Relaxed structures from a DFT study of these cases:
- the reaction Hf(NMe2)* + F* + HNMe2(g) → Hf(NMe2)2* + HF(g) at a top Hf atom (originally bonded to already come out onto the surface, 6.3 Å from its site, and has 6 F) on fluorinated monoclinic HfO2(-111), with 18.3 F per nm²
- the reaction Hf(NMe2)2* + 2 F* → Hf vacancy + HfF2(NMe2)2(g) at a top Hf atom (originally bonded to already come out onto the surface, 6.3 Å from its site, and has 6 F) on fluorinated monoclinic HfO2(-111), with 18.3 F per nm²
- the reaction Hf* + 4 F* → Hf vacancy + HfF4(g) at a top Hf atom (originally bonded to already come out onto the surface, 6.3 Å from its site, and has 6 F) on fluorinated monoclinic HfO2(-111), with 18.3 F per nm²
- the reaction Hf* + 4 F* + 2 HNMe2(g) → Hf vacancy + HfF2(NMe2)2(g) + 2 HF(g) at a top Hf atom (originally bonded to already come out onto the surface, 6.3 Å from its site, and has 6 F) on fluorinated monoclinic HfO2(-111), with 18.3 F per nm²
- the reaction Hf(NMe2)* + F* + Ga(NMe2)3(g) → Hf(NMe2)2* + GaF(NMe2)2(g) at a top Hf atom (originally bonded to already come out onto the surface, 6.3 Å from its site, and has 6 F) on fluorinated monoclinic HfO2(-111), with 18.3 F per nm²
- the reaction Hf* + 4 F* + 2 Ga(NMe2)3(g) → Hf vacancy + HfF2(NMe2)2(g) + 2 GaF(NMe2)2(g) at a top Hf atom (originally bonded to already come out onto the surface, 6.3 Å from its site, and has 6 F) on fluorinated monoclinic HfO2(-111), with 18.3 F per nm²
- a top Hf atom (originally bonded to already come out onto the surface, 6.3 Å from its site, and has 6 F) carrying 1 NMe2 (the surface has 1 F fewer) on fluorinated monoclinic HfO2(-111), with 18.3 F per nm²
- a top Hf atom (originally bonded to already come out onto the surface, 6.3 Å from its site, and has 6 F) carrying 2 NMe2 (the surface has 2 F fewer) on fluorinated monoclinic HfO2(-111), with 18.3 F per nm²

They can include metastable forms and reference structures, such as a clean host or a free molecule. Learned potentials proposed many of the starting structures, and made any amorphous part.

A slab (C4F46H12Hf36N2O48), relaxed in r2SCAN+rVV10 with the first 48 atoms held:
148
Lattice="11.8704 0 0 -4.9449 11.0328 0 0 0 30" pbc="T T F"
F 9.338 1.95 6.002
F 3.736 5.632 6
F -1.868 9.308 6
F 6.496 1.331 6.55
F 0.893 5.012 6.549
F 7.156 8.689 6.55
F 2.478 2.904 6.79
F 8.741 6.584 6.793
F 3.136 10.257 6.793
F -0.059 2.375 6.91
F 6.208 6.051 6.912
F 0.603 9.726 6.913
F 7.902 3.656 7.112
F 2.297 7.333 7.113
F -3.308 11.009 7.113
F 10.588 0.273 7.436
F 4.982 3.952 7.436
F -0.624 7.63 7.437
O 4.238 0.622 7.831
Hf 9.644 2.478 7.787
O -1.368 4.301 7.831
Hf 4.039 6.155 7.787
O 4.898 7.978 7.832
Hf -1.566 9.832 7.787
Hf 6.326 0.195 8.047
Hf 0.721 3.875 8.045
Hf 6.986 7.552 8.046
Hf 3.796 2.488 8.232
Hf -1.809 6.166 8.234
Hf 4.457 9.844 8.233
F 8.348 0.873 8.5
F 2.743 4.551 8.499
F -2.862 8.229 8.502
Hf 0.484 0.349 8.714
Hf 6.749 4.027 8.713
Hf 1.143 7.705 8.713
F 1.806 2.053 8.871
O 5.873 2.157 8.941
F 8.072 5.729 8.873
O 0.267 5.835 8.941
F 2.467 9.407 8.875
O 6.533 9.512 8.942
O -0.677 2.062 9.205
O 5.588 5.74 9.205
O -0.017 9.419 9.206
O 8.494 3.226 9.455
O 2.889 6.904 9.455
O -2.716 10.583 9.456
O 3.783 2.906 10.195
O -1.789 6.577 10.169
O 4.48 10.296 10.163
O 6.58 0.204 10.481
O 1 3.837 10.502
O 7.278 7.557 10.474
O 0.223 0.265 10.798
O 6.479 3.94 10.814
O 0.871 7.623 10.813
Hf 5.458 2.006 11.122
Hf -0.067 5.639 11.104
Hf 6.141 9.319 11.078
Hf -0.272 2.305 11.245
O 4.875 7.769 11.198
O 4.194 0.417 11.316
O -1.375 4.086 11.311
Hf 5.973 5.988 11.292
Hf 0.382 9.667 11.287
Hf 8.542 3.499 11.518
O 4.048 5.348 11.548
Hf 2.927 7.127 11.512
Hf -2.675 10.847 11.49
O 9.65 1.695 11.58
O -1.584 9.051 11.563
Hf 8.356 0.125 11.707
Hf -2.846 7.45 11.697
Hf 2.769 3.795 11.84
O 8.018 5.538 12.005
O 2.44 9.228 11.973
O 1.752 1.823 12.084
O 1.667 5.587 12.243
O 7.224 1.908 12.282
O -3.973 9.276 12.293
O -1.157 6.539 12.63
O 5.124 10.206 12.634
O 4.451 2.843 12.722
F -0.26 2.528 13.328
O 0.471 9.945 13.339
O 5.958 6.282 13.352
O 3.429 7.506 13.531
O 8.709 3.658 13.617
O -3.241 7.308 13.839
O -2.326 10.901 13.755
O 8.048 0.028 13.876
O 2.339 3.661 14.012
F 0.869 7.443 14.046
Hf 7.66 5.368 14.117
Hf 2.218 9.106 14.067
Hf 1.424 1.706 14.239
O 0.232 0.029 14.337
F -0.012 5 14.326
Hf 7.684 2.099 14.444
Hf -3.529 9.283 14.41
O 6.421 3.758 14.53
F 6.217 8.69 14.468
F 5.646 1.283 14.632
Hf -1.18 6.825 14.596
Hf 5.209 10.725 14.593
Hf 4.47 3.354 14.806
F 9.751 1.623 14.85
O -1.526 8.79 14.948
Hf 4.84 7.048 14.986
Hf -0.61 10.643 14.987
O 3.962 5.267 15.083
Hf 1.824 5.483 15.108
F 3.292 1.6 15.246
F 3.942 9.21 15.294
F 9.353 5.539 15.433
F 6.678 6.185 15.718
F 1.183 9.755 15.724
F 0.68 2.24 15.896
F 2.668 7.226 15.859
F 0.131 6.531 16.141
F 7.646 1.86 16.327
F -3.961 9.103 16.321
F 5.654 10.507 16.553
F 4.787 3.036 16.65
F 1.843 4.521 16.695
F 5.219 7.788 16.82
F -1.059 10.686 16.828
H 3.362 8.847 17.863
Hf 6.404 9.225 18.156
H 0.844 1.654 18.578
H 11.046 1.083 18.735
F 7.377 7.687 18.736
C 3.403 9.203 18.892
H 2.701 0.063 19.019
H 2.789 10.113 18.96
N -4.303 10.621 18.99
C 0.19 0.964 19.125
N 4.769 9.466 19.313
H -2.636 9.408 19.389
H 2.928 8.439 19.523
C -2.963 10.44 19.522
H 0.181 1.272 20.179
H -2.937 10.673 20.595
C 4.79 9.94 20.687
H 4.199 10.859 20.799
H 5.811 10.144 21.01
H 4.363 9.191 21.367

A slab (C4F46H12Hf36N2O48), relaxed in r2SCAN+rVV10 with the first 48 atoms held:
148
Lattice="11.8704 0 0 -4.9449 11.0328 0 0 0 30" pbc="T T F"
F 9.338 1.95 6.002
F 3.736 5.632 6
F -1.868 9.308 6
F 6.496 1.331 6.55
F 0.893 5.012 6.549
F 7.156 8.689 6.55
F 2.478 2.904 6.79
F 8.741 6.584 6.793
F 3.136 10.257 6.793
F -0.059 2.375 6.91
F 6.208 6.051 6.912
F 0.603 9.726 6.913
F 7.902 3.656 7.112
F 2.297 7.333 7.113
F -3.308 11.009 7.113
F 10.588 0.273 7.436
F 4.982 3.952 7.436
F -0.624 7.63 7.437
O 4.238 0.622 7.831
Hf 9.644 2.478 7.787
O -1.368 4.301 7.831
Hf 4.039 6.155 7.787
O 4.898 7.978 7.832
Hf -1.566 9.832 7.787
Hf 6.326 0.195 8.047
Hf 0.721 3.875 8.045
Hf 6.986 7.552 8.046
Hf 3.796 2.488 8.232
Hf -1.809 6.166 8.234
Hf 4.457 9.844 8.233
F 8.348 0.873 8.5
F 2.743 4.551 8.499
F -2.862 8.229 8.502
Hf 0.484 0.349 8.714
Hf 6.749 4.027 8.713
Hf 1.143 7.705 8.713
F 1.806 2.053 8.871
O 5.873 2.157 8.941
F 8.072 5.729 8.873
O 0.267 5.835 8.941
F 2.467 9.407 8.875
O 6.533 9.512 8.942
O -0.677 2.062 9.205
O 5.588 5.74 9.205
O -0.017 9.419 9.206
O 8.494 3.226 9.455
O 2.889 6.904 9.455
O -2.716 10.583 9.456
O 3.787 2.895 10.178
O -1.813 6.576 10.174
O 4.48 10.277 10.174
O 6.598 0.196 10.465
O 0.966 3.81 10.467
O 7.285 7.56 10.507
O 0.226 0.261 10.81
O 6.486 3.932 10.807
O 0.854 7.637 10.807
Hf 5.498 1.967 11.048
Hf -0.099 5.642 11.083
Hf 6.161 9.317 11.098
Hf -0.297 2.291 11.249
O 4.89 7.765 11.239
O 4.2 0.431 11.278
O -1.388 4.07 11.336
Hf 5.965 5.983 11.299
Hf 0.366 9.669 11.315
Hf 8.529 3.494 11.53
O 4.038 5.348 11.513
Hf 2.913 7.131 11.51
Hf -2.669 10.837 11.514
O 9.628 1.688 11.577
O -1.583 9.043 11.569
Hf 8.356 0.101 11.721
Hf -2.858 7.459 11.75
Hf 2.721 3.832 11.759
O 7.997 5.536 12.042
O 2.414 9.222 11.984
O 1.741 1.836 12.104
O 1.655 5.589 12.118
O 7.207 1.888 12.3
O -3.969 9.285 12.364
O 4.518 2.919 12.62
O -1.18 6.501 12.632
O 5.133 10.217 12.642
F -0.269 2.45 13.353
O 5.878 6.109 13.394
O 0.447 10.026 13.372
O 3.426 7.482 13.534
O 8.677 3.63 13.634
O -2.27 10.981 13.65
O 2.424 3.651 13.887
O -3.235 7.3 13.883
O 3.104 11.021 13.898
F 0.793 7.494 14.005
Hf 2.159 9.061 14.073
Hf 1.458 1.657 14.198
Hf 7.665 5.366 14.156
F 0.092 4.979 14.274
O 0.209 0.054 14.434
Hf 7.706 2.041 14.469
Hf 4.524 3.257 14.522
F 6.125 8.635 14.457
F 5.598 1.319 14.58
Hf -1.118 6.769 14.593
Hf -3.516 9.311 14.569
Hf 5.171 10.613 14.62
O 6.449 3.702 14.709
F 9.745 1.542 14.921
Hf 4.726 6.888 15.005
O -1.484 8.716 15.006
Hf -0.668 10.59 15.123
F 3.332 1.785 15.342
O 3.969 5.028 15.286
F 9.393 5.485 15.434
F 3.829 9.143 15.357
Hf 1.78 5.029 15.496
F 0.929 2.889 15.714
F 6.643 6.149 15.735
F 1.112 9.546 15.742
F 2.585 6.929 15.808
F -2.663 10.663 15.985
F 0.144 6.294 16.197
F 7.591 1.741 16.345
F 7.747 8.598 16.314
F 5.678 10.323 16.563
F 5.056 7.629 16.843
F 4.669 0.22 16.866
F 2.05 4.519 17.272
H 3.3 8.88 17.904
Hf 6.366 8.953 18.145
H 1.183 1.206 18.23
H -2.074 10.453 18.584
H 11.36 0.875 18.654
F 7.165 7.354 18.823
C 0.527 0.652 18.918
C 3.391 9.307 18.904
N -4.162 10.258 18.86
H 2.892 10.286 18.899
H -2.622 8.865 19.169
C -2.795 9.94 19.234
N 4.783 9.428 19.305
H 2.832 8.656 19.59
H 0.705 1.047 19.927
H -2.588 10.253 20.266
C 4.882 9.976 20.647
H 4.386 10.955 20.714
H 5.926 10.101 20.936
H 4.402 9.316 21.381

A slab (C4F46H12Hf36N2O48), relaxed in r2SCAN+rVV10 with the first 48 atoms held:
148
Lattice="11.8704 0 0 -4.9449 11.0328 0 0 0 30" pbc="T T F"
F 9.338 1.95 6.002
F 3.736 5.632 6
F -1.868 9.308 6
F 6.496 1.331 6.55
F 0.893 5.012 6.549
F 7.156 8.689 6.55
F 2.478 2.904 6.79
F 8.741 6.584 6.793
F 3.136 10.257 6.793
F -0.059 2.375 6.91
F 6.208 6.051 6.912
F 0.603 9.726 6.913
F 7.902 3.656 7.112
F 2.297 7.333 7.113
F -3.308 11.009 7.113
F 10.588 0.273 7.436
F 4.982 3.952 7.436
F -0.624 7.63 7.437
O 4.238 0.622 7.831
Hf 9.644 2.478 7.787
O -1.368 4.301 7.831
Hf 4.039 6.155 7.787
O 4.898 7.978 7.832
Hf -1.566 9.832 7.787
Hf 6.326 0.195 8.047
Hf 0.721 3.875 8.045
Hf 6.986 7.552 8.046
Hf 3.796 2.488 8.232
Hf -1.809 6.166 8.234
Hf 4.457 9.844 8.233
F 8.348 0.873 8.5
F 2.743 4.551 8.499
F -2.862 8.229 8.502
Hf 0.484 0.349 8.714
Hf 6.749 4.027 8.713
Hf 1.143 7.705 8.713
F 1.806 2.053 8.871
O 5.873 2.157 8.941
F 8.072 5.729 8.873
O 0.267 5.835 8.941
F 2.467 9.407 8.875
O 6.533 9.512 8.942
O -0.677 2.062 9.205
O 5.588 5.74 9.205
O -0.017 9.419 9.206
O 8.494 3.226 9.455
O 2.889 6.904 9.455
O -2.716 10.583 9.456
O 3.789 2.904 10.18
O -1.807 6.57 10.175
O 4.481 10.283 10.168
O 6.594 0.2 10.461
O 0.973 3.834 10.469
O 7.277 7.555 10.496
O 0.216 0.256 10.81
O 6.482 3.935 10.809
O 0.863 7.626 10.811
Hf 5.491 1.973 11.054
Hf -0.096 5.646 11.092
Hf 6.159 9.317 11.095
O 4.879 7.765 11.232
O 4.207 0.431 11.284
Hf -0.282 2.29 11.256
O -1.38 4.075 11.345
Hf 5.966 5.984 11.294
Hf 0.364 9.667 11.309
Hf 8.535 3.496 11.527
O 4.03 5.345 11.525
Hf 2.919 7.127 11.508
Hf -2.674 10.85 11.517
O 9.634 1.689 11.587
O -1.58 9.044 11.551
Hf 8.356 0.108 11.708
Hf -2.854 7.463 11.738
Hf 2.706 3.811 11.766
O 8.012 5.534 12.029
O 2.422 9.221 11.979
O 1.75 1.845 12.061
O 1.648 5.583 12.196
O 7.201 1.895 12.29
O -3.959 9.27 12.336
O 4.485 2.92 12.645
O -1.157 6.538 12.636
O 5.106 10.199 12.633
F -0.25 2.451 13.344
O 5.924 6.185 13.371
O 0.444 9.968 13.373
O 8.657 3.633 13.632
O 3.395 7.457 13.55
O -2.246 10.968 13.636
O 8.034 0.004 13.885
O 2.347 3.648 13.931
O -3.23 7.299 13.876
Hf 7.657 5.366 14.144
F 0.875 7.392 14.064
Hf 2.183 9.092 14.066
Hf 1.454 1.633 14.263
F 0.003 4.954 14.302
O -4.729 11.03 14.295
F 6.165 8.647 14.43
Hf 7.671 2.05 14.462
Hf 4.475 3.3 14.542
Hf -3.51 9.314 14.541
F 5.58 1.313 14.554
Hf -1.169 6.779 14.607
Hf 5.201 10.675 14.596
O 6.415 3.716 14.696
F 9.721 1.577 14.903
Hf 4.807 6.995 14.996
O -1.478 8.725 15.007
O 3.992 5.152 15.119
Hf 1.83 5.406 15.126
Hf -0.668 10.597 15.114
F 3.903 9.176 15.307
F 3.342 1.8 15.361
F 9.36 5.493 15.448
F 6.65 6.152 15.736
F 1.137 9.57 15.731
F 0.665 2.248 15.869
F 2.706 7.1 15.903
F -2.69 10.695 15.946
F 0.151 6.431 16.153
F 7.559 1.744 16.337
F 7.775 8.606 16.301
F 5.752 10.371 16.519
F 1.881 4.418 16.701
F 5.136 7.698 16.848
F 4.649 0.197 16.871
H 3.381 9.054 17.831
Hf 6.44 9.029 18.14
H 1.336 1.25 18.298
H -1.968 10.447 18.588
H -0.366 0.945 18.676
F 7.18 7.415 18.848
C 3.465 9.51 18.818
H 3.021 10.515 18.767
N -4.059 10.294 18.862
C 0.659 0.692 18.958
H -2.551 8.859 19.141
C -2.7 9.937 19.227
N 4.848 9.564 19.261
H 2.849 8.914 19.505
H 0.823 1.049 19.985
H -2.486 10.224 20.266
H 9.445 0.091 20.648
C 4.935 10.115 20.602
H 5.974 10.175 20.927
H 4.39 9.49 21.322
